Relaxed point defects in SrSn3Nb8O24 (C2)

Each is one defect in a periodic cell, named by the atoms that it adds and removes. Nearby atoms may have rearranged, and its site needn't be the most stable one. Unless it was free, the lattice is the bulk crystal's, which may come from another functional.

One Nb vacancy (Nb23O72Sn9Sr3, net moment 1 μB), relaxed in r2SCAN:
107
Lattice="-0.2594 0 11.1954 8.5326 -7.3594 0.0093 16.8058 0 11.2141" pbc="T T T"
O 6.134 -5.171 1.755
O 9.758 -6.984 1.983
O 4.78 -2.763 2.177
Nb 5.569 -1.175 3.16
O 3.699 -0.329 3.329
O 7.216 -2.027 3.695
O 10.935 -5.123 3.818
O 14.528 -7.144 4.645
O 6.032 -4.736 4.553
O 9.725 -2.832 4.73
O 1.136 -0.435 4.697
O 4.743 -2.211 5.03
Nb 2.802 -1.222 5.117
Nb 11.3 -3.744 5.212
Sn 8.405 -1.332 5.591
Sn 8.415 -6.402 5.714
Nb 5.532 -3.672 5.959
O 12.186 -7.155 6.085
Nb 14.018 -6.089 6.109
O 7.27 -2.989 6.488
O 10.689 -4.771 6.603
O 15.669 -5.145 6.73
O 9.635 -7.187 7.447
O 5.943 -5.194 7.407
O 9.635 -2.056 7.444
O 6.008 -0.242 7.423
O 13.02 -5.419 7.716
O 4.685 -2.818 7.791
Nb 11.369 -6.207 8.014
Nb 11.309 -1.245 8.057
Sn 8.47 -3.466 8.313
Sn 16.606 -4.825 8.56
Nb 5.5 -1.322 8.808
O 11.798 -2.734 9.046
O 3.608 -0.384 8.973
O 7.141 -2.19 9.15
O 10.653 -5.333 9.432
O 10.571 -0.236 9.399
O 15.234 -5.113 9.881
O 18.003 -5.274 10.165
O 5.986 -4.791 10.246
O 9.403 -3.253 10.223
O 0.963 -0.653 10.183
O 6.057 -0.162 10.323
O 14.488 -2.214 10.385
O 21.504 -7.067 10.598
O 4.511 -2.27 10.585
Nb 19.632 -6.058 10.741
Nb 11.284 -3.674 10.724
O 12.869 -4.712 10.782
Nb 2.693 -1.223 10.758
Sr 8.394 -1.093 11.083
Sr 8.353 -5.855 11.215
Nb 14.131 -6.001 11.373
Sr 16.586 -3.309 11.4
Nb 13.883 -1.146 11.616
O 12.001 -7.131 11.727
Nb 5.39 -3.621 11.653
O 20.509 -4.67 11.775
O 11.922 -2.182 11.804
O 19.076 -7.178 12.114
O 7.003 -2.908 12.085
O 19.154 -2.346 12.127
O 10.569 -4.768 12.19
O 15.502 -0.396 12.206
O 15.527 -5.32 12.365
O 5.84 -0.199 12.938
O 14.34 -2.675 13.06
O 18.009 -4.538 13.223
O 9.456 -2.03 13.175
O 13.025 -5.202 13.445
Nb 11.132 -6.142 13.498
O 12.94 -0.266 13.47
Nb 19.655 -3.775 13.553
Nb 11.113 -1.291 13.588
Sn 16.7 -6.048 14.042
Sn 8.206 -3.502 14.042
Sn 16.715 -1.063 13.998
Nb 22.394 -6.183 14.383
Nb 13.798 -3.763 14.415
O 20.514 -5.23 14.575
O 11.958 -2.739 14.601
O 23.983 -7.046 14.985
O 15.477 -4.534 14.996
O 19.215 -2.67 14.962
O 10.642 -0.171 14.987
O 17.928 -5.287 15.943
O 14.271 -2.339 15.939
O 21.552 -7.081 16.246
O 12.955 -4.646 16.277
Nb 19.55 -6.089 16.364
Sn 16.651 -3.718 16.638
Nb 13.656 -1.16 17.197
O 20.502 -4.655 17.325
O 12.024 -2.277 17.461
O 19.171 -7.22 17.739
O 19.137 -2.325 17.745
O 15.441 -0.758 17.914
O 18.002 -4.669 18.64
Nb 19.606 -3.731 19.118
O 12.93 -0.415 19.077
Sn 16.624 -0.966 19.673
O 16.331 -2.846 20.008
Nb 22.241 -6.141 20.095
O 20.38 -5.26 20.156
O 23.905 -7.005 20.503
O 19.108 -2.743 20.526
